Relaxed surfaces of RaThCu2S4 (Cm)

Miller indices refer to the conventional cell with roughly a = 14.4 Å, b = 4.0 Å, c = 8.7 Å, beta = 127.8°. A slab's termination, or an adsorbate's site, needn't be the most stable one. Unless it was free, the lattice is the bulk crystal's, which may come from another functional.

A (100) slab (6 Cu, 3 Ra, 12 S and 3 Th atoms), relaxed in r2SCAN with the first 8 atoms held:
24
Lattice="4.1016 0 0 0 9.0719 0 0 0 31.0645" pbc="T T F"
Cu 2.051 7.756 13.458
S 2.051 0.945 13.884
S 0 6.796 14.411
Ra 2.051 4.248 14.578
Th 0 0.224 15.593
S 0 2.838 16.656
S 2.051 8.737 17.459
Cu 2.051 1.992 17.606
S 0 5.193 8.182
Cu 0 2.931 8.432
S 2.051 2.086 9.039
Th 2.051 4.783 9.903
Ra 0 0.756 11.111
S 2.051 7.29 11.166
S 0 4.059 11.843
Cu 0 6.357 12.112
Cu 0 3.383 19.047
S 0 5.647 19.377
S 2.051 2.396 19.867
Ra 0 8.905 20.217
Th 2.051 4.922 21.209
S 2.051 7.573 22.245
Cu 0 6.676 22.807
S 0 4.409 22.933

A (001) slab (8 Cu, 4 Ra, 16 S and 4 Th atoms), relaxed in r2SCAN with the first 10 atoms held:
32
Lattice="7.5141 0 0 -2.2389 7.8918 0 0 0 29.7204" pbc="T T F"
S 5.761 1.634 12.813
S 4.642 5.58 12.813
S 2.25 0.638 13.316
S 1.13 4.584 13.316
Ra 3.732 3.191 14.86
Ra 2.613 7.136 14.86
S 1.161 2.461 16.921
S 0.042 6.407 16.921
S 4.932 1.399 17.282
S 3.812 5.345 17.282
Ra 2.978 0.846 8.412
S 0.423 0.123 9.948
S -0.698 4.062 10.033
S 3.079 3.022 10.396
S 1.979 6.942 10.4
Cu 5.107 3.581 11.469
Cu 3.998 7.53 11.472
Cu 3.806 1.091 11.662
Th 0.666 2.346 11.7
Cu 2.697 5.02 11.654
Th -0.44 6.243 11.695
Cu -0.553 1.986 18.35
Cu 5.827 5.908 18.394
Th 2.487 0.703 18.561
Cu 4.516 3.458 18.561
Th 1.416 4.667 18.629
Cu 3.413 7.317 18.558
S 0.083 0.026 19.692
S -1.017 3.971 19.693
S 2.96 2.922 20.232
S 1.817 6.961 20.226
Ra 5.575 1.58 21.389

A (201) slab (8 Cu, 4 Ra, 16 S and 4 Th atoms), relaxed in r2SCAN with the first 12 atoms held:
32
Lattice="4.1016 0 0 2.0508 14.8225 0 0 0 29.8109" pbc="T T F"
S 4.102 1.528 13.01
Th 4.102 4.287 13.18
S 4.102 7.109 13.198
Ra 4.102 14.046 14.111
Cu 2.051 6.677 14.394
S 4.102 10.721 14.69
S 2.051 4.461 15.121
Cu 4.102 8.464 15.134
S 2.051 7.925 16.375
Th 2.051 10.685 16.545
S 2.051 13.507 16.563
Ra 4.102 5.621 17.476
S 2.05 12.544 7.912
Cu 2.05 10.51 8.884
S 4.101 9.907 9.735
Th 4.1 12.791 9.662
S 2.049 0.659 10.023
Cu 4.099 0.223 11.024
S 2.051 4.322 11.409
Cu 2.05 2.086 11.808
S 2.049 12.738 11.817
Ra 2.05 9.41 12.059
Cu 4.167 13.124 17.768
S 4.134 2.385 18.145
Cu 0.381 0.191 18.248
S 4.091 10.879 18.546
S 4.062 14.371 19.8
S 2.072 5.242 20.01
Th 2.071 2.4 20.086
Ra 2.026 12.223 20.506
Cu 4.124 4.62 20.842
S 4.125 2.583 21.895
